Relaxed surfaces of HfTmN2 (I41/amd)

Miller indices refer to the conventional cell with roughly a = 4.6 Å, c = 9.3 Å. A slab's termination, or an adsorbate's site, needn't be the most stable one. Unless it was free, the lattice is the bulk crystal's, which may come from another functional.

A (100) slab (10 Hf, 20 N and 10 Tm atoms), relaxed in r2SCAN:
40
Lattice="4.6357 0 0 0 9.2627 0 0 0 24.5714" pbc="T T F"
N 2.318 0.078 7.649
N 0 2.237 7.649
N 2.318 4.541 7.723
Tm 0 4.604 7.653
N 0 7.038 7.723
Tm 2.318 6.974 7.653
Hf 0 0.026 7.839
Hf 2.318 2.29 7.839
N 2.318 2.363 9.943
N 0 4.68 9.902
N 2.318 6.898 9.902
N 0 9.216 9.943
Tm 0 2.34 10.017
Hf 2.318 4.652 9.999
Hf 0 6.927 9.999
Tm 2.318 9.238 10.017
N 2.318 0.055 12.286
N 0 2.261 12.286
Hf 2.318 2.332 12.286
Tm 0 4.648 12.286
N 2.318 4.587 12.286
Tm 2.318 6.93 12.286
N 0 6.991 12.286
Hf 0 9.247 12.286
Tm 0 2.34 14.554
N 2.318 2.363 14.628
Hf 2.318 4.652 14.572
Hf 0 6.927 14.572
N 0 9.216 14.628
Tm 2.318 9.238 14.554
N 0 4.68 14.67
N 2.318 6.898 14.67
Hf 0 0.026 16.732
Hf 2.318 2.29 16.732
N 2.318 4.541 16.849
N 0 7.038 16.849
N 2.318 0.078 16.922
N 0 2.237 16.922
Tm 0 4.604 16.918
Tm 2.318 6.974 16.918

A (001) slab (6 Hf, 12 N and 6 Tm atoms), relaxed in r2SCAN:
24
Lattice="4.6357 0 0 0 4.6357 0 0 0 26.9908" pbc="T T F"
Tm 0 0 7.717
N 0 2.318 7.689
N 2.318 0 7.754
Hf 2.318 2.318 7.857
N 0 0 10.028
Hf 2.318 0 10.03
N 2.318 2.318 9.953
Tm 0 2.318 10.058
Hf 0 0 12.33
N 2.318 0 12.304
Tm 2.318 2.318 12.331
N 0 2.318 12.413
N 0 0 14.578
Tm 2.318 0 14.659
Hf 0 2.318 14.661
N 2.318 2.318 14.687
Tm 0 0 16.933
N 2.318 0 17.037
N 0 2.318 16.963
Hf 2.318 2.318 16.96
Hf 2.318 0 19.134
N 2.318 2.318 19.237
N 0 0 19.301
Tm 0 2.318 19.274

A (101) slab (6 Hf, 12 N and 6 Tm atoms), relaxed in r2SCAN:
24
Lattice="4.6357 0 0 -2.3178 5.179 0 0 0 26.7002" pbc="T T F"
Tm 0 1.162 7.64
N 2.318 1.165 7.86
N 0 3.079 8.716
Hf 2.318 2.998 8.848
Hf 0 5.109 9.592
N 2.318 5.155 9.584
N 2.318 2.014 10.732
Tm 0 2.056 10.804
N 0 4.194 11.817
Tm 2.318 4.156 11.805
Hf 2.318 1.026 12.817
N 0 1.065 12.873
N 2.318 3.065 13.827
Hf 0 3.104 13.883
N 0 5.115 14.883
Tm 2.318 5.153 14.895
Tm 2.318 2.074 15.896
N 0 2.116 15.968
Hf 0 4.2 17.109
N 2.318 4.154 17.116
Hf 0 1.132 17.852
N 2.318 1.051 17.984
N 0 2.965 18.84
Tm 2.318 2.968 19.06
